Relaxed surfaces of NiSeP (Pbca)

Miller indices refer to the conventional cell with roughly a = 5.7 Å, b = 5.8 Å, c = 11.3 Å. A slab's termination, or an adsorbate's site, needn't be the most stable one. Unless it was free, the lattice is the bulk crystal's, which may come from another functional.

A (001) slab (8 Ni, 8 P and 8 Se atoms), relaxed in r2SCAN:
24
Lattice="5.7181 0 0 0 5.7575 0 0 0 23.765" pbc="T T F"
Se 3.556 0.295 7
Se 5.021 3.174 7
Ni 0.029 1.019 7.773
Ni 2.83 3.898 7.773
P 2.141 1.772 8.097
P 0.718 4.65 8.097
P 4.977 1.115 9.823
P 3.6 3.994 9.823
Ni 2.926 1.905 10.342
Ni 5.651 4.783 10.342
Se 0.653 2.532 11.005
Se 2.206 5.41 11.005
Se 3.512 2.531 12.76
Se 5.065 5.41 12.76
Ni 0.067 1.904 13.424
Ni 2.792 4.783 13.424
P 2.118 1.115 13.942
P 0.741 3.993 13.942
P 5.001 1.771 15.668
P 3.577 4.65 15.668
Ni 2.888 1.019 15.993
Ni 5.689 3.898 15.993
Se 0.697 0.295 16.765
Se 2.162 3.173 16.765

A (001) slab with CO2H added as an adsorbate (1 C, 1 H, 16 Ni, 2 O, 16 P and 16 Se atoms), relaxed in r2SCAN with the first 24 atoms held:
52
Lattice="5.7181 5.7575 0 -5.7181 5.7575 0 0 0 23.765" pbc="T T F"
Se -0.697 3.174 5.75
Se -2.162 6.053 5.75
Se 3.556 6.053 5.75
Se -0.697 8.931 5.75
Ni 0.029 1.02 6.523
Ni -2.888 3.898 6.523
Ni 2.83 3.898 6.523
Ni 0.029 6.777 6.523
P 0.718 4.651 6.847
P -3.577 7.529 6.847
P 2.141 7.529 6.847
P 0.718 10.408 6.847
P -0.741 1.115 8.573
P -2.118 3.993 8.573
P 3.6 3.993 8.573
P -0.741 6.872 8.573
Ni -0.067 4.783 9.092
Ni -2.792 7.662 9.092
Ni 2.926 7.662 9.092
Ni -0.067 10.541 9.092
Se 0.653 2.531 9.755
Se -3.512 5.41 9.755
Se 2.206 5.41 9.755
Se 0.653 8.289 9.755
Se -0.647 5.388 11.549
Se -2.198 8.281 11.539
Se -2.195 2.505 11.558
Se 5.059 5.37 11.595
Ni 2.721 4.767 11.989
Ni 0.084 1.871 12.207
Ni -2.908 4.756 12.228
Ni 0.096 7.633 12.216
P 0.794 3.963 12.678
P 2.157 6.783 12.736
P -3.576 6.852 12.718
P 0.738 9.727 12.776
P -0.676 1.712 14.438
P -2.075 4.602 14.449
P -0.65 7.518 14.436
Ni 0.034 3.852 14.749
Ni -2.754 6.746 14.757
Ni 2.945 6.71 14.796
Ni 0.077 9.591 14.898
P 3.779 4.69 15.439
Se -4.927 6.016 15.547
Se 0.74 6.016 15.521
Se 2.279 8.874 15.573
Se 2.131 3.048 15.671
C 3.914 4.903 17.318
O 3.439 5.827 17.921
O -1.108 9.663 17.893
H -1.092 9.838 18.848

A (001) slab with CO2H added as an adsorbate (1 C, 1 H, 16 Ni, 2 O, 16 P and 16 Se atoms), relaxed in r2SCAN with the first 24 atoms held:
52
Lattice="5.7181 5.7575 0 -5.7181 5.7575 0 0 0 23.765" pbc="T T F"
Se -0.697 3.174 5.75
Se -2.162 6.053 5.75
Se 3.556 6.053 5.75
Se -0.697 8.931 5.75
Ni 0.029 1.02 6.523
Ni -2.888 3.898 6.523
Ni 2.83 3.898 6.523
Ni 0.029 6.777 6.523
P 0.718 4.651 6.847
P -3.577 7.529 6.847
P 2.141 7.529 6.847
P 0.718 10.408 6.847
P -0.741 1.115 8.573
P -2.118 3.993 8.573
P 3.6 3.993 8.573
P -0.741 6.872 8.573
Ni -0.067 4.783 9.092
Ni -2.792 7.662 9.092
Ni 2.926 7.662 9.092
Ni -0.067 10.541 9.092
Se 0.653 2.531 9.755
Se -3.512 5.41 9.755
Se 2.206 5.41 9.755
Se 0.653 8.289 9.755
Se -2.193 2.542 11.488
Se -0.651 5.409 11.472
Se 5.058 5.426 11.509
Se -2.209 8.289 11.54
Ni 0.064 7.671 12.142
Ni 0.077 1.914 12.207
Ni -2.93 4.796 12.161
Ni 2.796 4.79 12.168
P 0.741 4.008 12.683
P 2.117 6.883 12.665
P 0.733 9.762 12.695
P -3.57 6.883 12.788
P -0.742 1.826 14.406
P -2.174 4.694 14.36
P 3.545 4.7 14.407
P -0.695 7.591 14.37
Ni -0.058 3.963 14.72
Ni 2.868 6.841 14.72
Ni -0.052 9.717 14.749
Ni -2.802 6.833 14.946
Se 2.1 3.299 15.54
Se 0.709 6.114 15.489
Se 2.151 8.995 15.502
Se -5.126 6.119 15.553
C -2.274 6.57 16.815
O -1.615 7.621 17.37
O -2.52 5.589 17.468
H -1.425 7.371 18.29

A (001) slab (16 Ni, 16 P and 16 Se atoms), relaxed in r2SCAN with the first 24 atoms held:
48
Lattice="5.7181 5.7575 0 -5.7181 5.7575 0 0 0 23.765" pbc="T T F"
Se -0.697 3.174 5.75
Se -2.162 6.053 5.75
Se 3.556 6.053 5.75
Se -0.697 8.931 5.75
Ni 0.029 1.02 6.523
Ni -2.888 3.898 6.523
Ni 2.83 3.898 6.523
Ni 0.029 6.777 6.523
P 0.718 4.651 6.847
P -3.577 7.529 6.847
P 2.141 7.529 6.847
P 0.718 10.408 6.847
P -0.741 1.115 8.573
P -2.118 3.993 8.573
P 3.6 3.993 8.573
P -0.741 6.872 8.573
Ni -0.067 4.783 9.092
Ni -2.792 7.662 9.092
Ni 2.926 7.662 9.092
Ni -0.067 10.541 9.092
Se 0.653 2.531 9.755
Se -3.512 5.41 9.755
Se 2.206 5.41 9.755
Se 0.653 8.289 9.755
Se -2.205 2.53 11.528
Se -0.654 5.408 11.529
Se 5.065 5.408 11.531
Se -2.206 8.287 11.53
Ni 0.065 1.897 12.197
Ni -2.924 4.774 12.2
Ni 2.794 4.774 12.205
Ni 0.064 7.652 12.201
P 0.741 3.985 12.705
P -3.6 6.866 12.704
P 2.116 6.866 12.702
P 0.742 9.744 12.703
P -0.723 1.747 14.439
P -2.139 4.628 14.442
P 3.578 4.625 14.444
P -0.72 7.504 14.442
Ni -0.03 3.871 14.755
Ni -2.832 6.753 14.755
Ni 2.886 6.75 14.752
Ni -0.027 9.629 14.753
Se 2.159 3.147 15.529
Se -5.02 6.025 15.526
Se 0.7 6.025 15.529
Se 2.16 8.904 15.529

A (001) slab with CO2H added as an adsorbate (1 C, 1 H, 16 Ni, 2 O, 16 P and 16 Se atoms), relaxed in r2SCAN with the first 24 atoms held:
52
Lattice="5.7181 5.7575 0 -5.7181 5.7575 0 0 0 23.765" pbc="T T F"
Se -0.697 3.174 5.75
Se -2.162 6.053 5.75
Se 3.556 6.053 5.75
Se -0.697 8.931 5.75
Ni 0.029 1.02 6.523
Ni -2.888 3.898 6.523
Ni 2.83 3.898 6.523
Ni 0.029 6.777 6.523
P 0.718 4.651 6.847
P -3.577 7.529 6.847
P 2.141 7.529 6.847
P 0.718 10.408 6.847
P -0.741 1.115 8.573
P -2.118 3.993 8.573
P 3.6 3.993 8.573
P -0.741 6.872 8.573
Ni -0.067 4.783 9.092
Ni -2.792 7.662 9.092
Ni 2.926 7.662 9.092
Ni -0.067 10.541 9.092
Se 0.653 2.531 9.755
Se -3.512 5.41 9.755
Se 2.206 5.41 9.755
Se 0.653 8.289 9.755
Se -2.185 2.528 11.421
Se -0.635 5.41 11.506
Se 5.046 5.441 11.485
Se -2.21 8.313 11.568
Ni -2.927 4.789 12.077
Ni 0.069 7.689 12.124
Ni 0.095 1.921 12.219
Ni 2.778 4.8 12.24
P 2.13 6.909 12.645
P 0.73 9.777 12.648
P 0.709 4.004 12.817
P -3.548 6.863 12.81
P -2.205 4.714 14.195
P -0.637 7.647 14.325
P -0.703 1.866 14.382
P 3.571 4.734 14.437
Ni 2.918 6.901 14.685
Ni -0.034 9.77 14.713
Ni -0.12 4.081 14.879
Ni -2.725 6.77 14.887
Se 2.144 9.056 15.448
Se 0.809 6.257 15.463
Se 2.227 3.297 15.6
Se -5.112 6.167 15.561
O -0.874 4.262 16.74
O -2.126 6.184 16.745
C -1.553 5.191 17.263
H -1.656 5.116 18.357

A (001) slab with CO2H added as an adsorbate (1 C, 1 H, 16 Ni, 2 O, 16 P and 16 Se atoms), relaxed in r2SCAN with the first 24 atoms held:
52
Lattice="5.7181 5.7575 0 -5.7181 5.7575 0 0 0 23.765" pbc="T T F"
Se -0.697 3.174 5.75
Se -2.162 6.053 5.75
Se 3.556 6.053 5.75
Se -0.697 8.931 5.75
Ni 0.029 1.02 6.523
Ni -2.888 3.898 6.523
Ni 2.83 3.898 6.523
Ni 0.029 6.777 6.523
P 0.718 4.651 6.847
P -3.577 7.529 6.847
P 2.141 7.529 6.847
P 0.718 10.408 6.847
P -0.741 1.115 8.573
P -2.118 3.993 8.573
P 3.6 3.993 8.573
P -0.741 6.872 8.573
Ni -0.067 4.783 9.092
Ni -2.792 7.662 9.092
Ni 2.926 7.662 9.092
Ni -0.067 10.541 9.092
Se 0.653 2.531 9.755
Se -3.512 5.41 9.755
Se 2.206 5.41 9.755
Se 0.653 8.289 9.755
Se -2.203 2.524 11.518
Se 5.056 5.393 11.511
Se -2.204 8.268 11.543
Se -0.663 5.372 11.665
Ni -2.991 4.767 11.989
Ni 0.092 1.872 12.195
Ni 0.082 7.64 12.206
Ni 2.795 4.758 12.263
P -3.56 6.787 12.706
P 2.139 6.862 12.706
P 0.787 9.736 12.652
P 0.718 3.946 12.878
P -0.632 1.769 14.395
P 3.68 4.647 14.421
P -0.649 7.512 14.426
Ni 2.988 6.784 14.739
Ni 0.055 9.653 14.731
Ni -2.752 6.749 14.761
Ni 0.087 3.841 15.056
P -1.972 4.776 15.346
Se -4.959 6.06 15.525
Se 2.392 3.152 15.573
Se 0.827 6.096 15.568
Se 2.147 8.861 15.614
O -1.846 4.954 17.117
O -0.161 3.475 17.164
C -0.969 4.204 17.723
H -1.013 4.289 18.814
